Relaxed crystal structures

RbNa3Hg4 (Pmma), relaxed in r2SCAN:
{"group": "Pmma", "cell": {"a": 10.394, "b": 7.623, "c": 6.043}, "sites": [["Rb", "2a", 0, 0, 0], ["Na", "2b", 0, 0.5, 0], ["Na", "2e", 0.25, 0, 0.4806], ["Na", "2f", 0.25, 0.5, 0.33], ["Hg", "4h", 0, 0.2979, 0.5], ["Hg", "4k", 0.25, 0.3071, 0.816]]}

RbCd4Bi3 (P4/mmm), relaxed in r2SCAN:
{"group": "P4/mmm", "cell": {"a": 4.81, "c": 11.525}, "sites": [["Rb", "1a", 0, 0, 0], ["Cd", "4i", 0, 0.5, 0.3313], ["Bi", "1b", 0, 0, 0.5], ["Bi", "2h", 0.5, 0.5, 0.1808]]}

RbY3S4 (P63/mmc), relaxed in r2SCAN:
{"group": "P6_3/mmc", "cell": {"a": 3.982, "c": 27.989}, "sites": [["Rb", "2c", "1/3", "2/3", 0.25], ["Y", "2a", 0, 0, 0], ["Y", "4f", "1/3", "2/3", 0.6126], ["S", "4e", 0, 0, 0.1657], ["S", "4f", "1/3", "2/3", 0.0564]]}

RbY3S4 (R-3m), relaxed in r2SCAN:
{"group": "R-3m", "cell": {"a": 3.983, "c": 41.98}, "sites": [["Rb", "3a", 0, 0, 0], ["Y", "3b", 0, 0, 0.5], ["Y", "6c", 0, 0, 0.2418], ["S", "6c", 0, 0, 0.1291], ["S", "6c", 0, 0, 0.3895]]}

RbSc3Se4 (P63/mmc), relaxed in r2SCAN:
{"group": "P6_3/mmc", "cell": {"a": 3.937, "c": 28.31}, "sites": [["Rb", "2c", "1/3", "2/3", 0.25], ["Sc", "2a", 0, 0, 0], ["Sc", "4f", "1/3", "2/3", 0.6103], ["Se", "4e", 0, 0, 0.1623], ["Se", "4f", "1/3", "2/3", 0.0547]]}

RbAu3In4 (P4/mmm), relaxed in r2SCAN:
{"group": "P4/mmm", "cell": {"a": 4.746, "c": 9.102}, "sites": [["Rb", "1a", 0, 0, 0], ["Au", "1b", 0, 0, 0.5], ["Au", "2h", 0.5, 0.5, 0.1551], ["In", "4i", 0, 0.5, 0.3228]]}

RbAu3Al4 (P4/mmm), relaxed in r2SCAN:
{"group": "P4/mmm", "cell": {"a": 4.412, "c": 9.2}, "sites": [["Rb", "1a", 0, 0, 0], ["Au", "1b", 0, 0, 0.5], ["Au", "2h", 0.5, 0.5, 0.2068], ["Al", "4i", 0, 0.5, 0.3434]]}
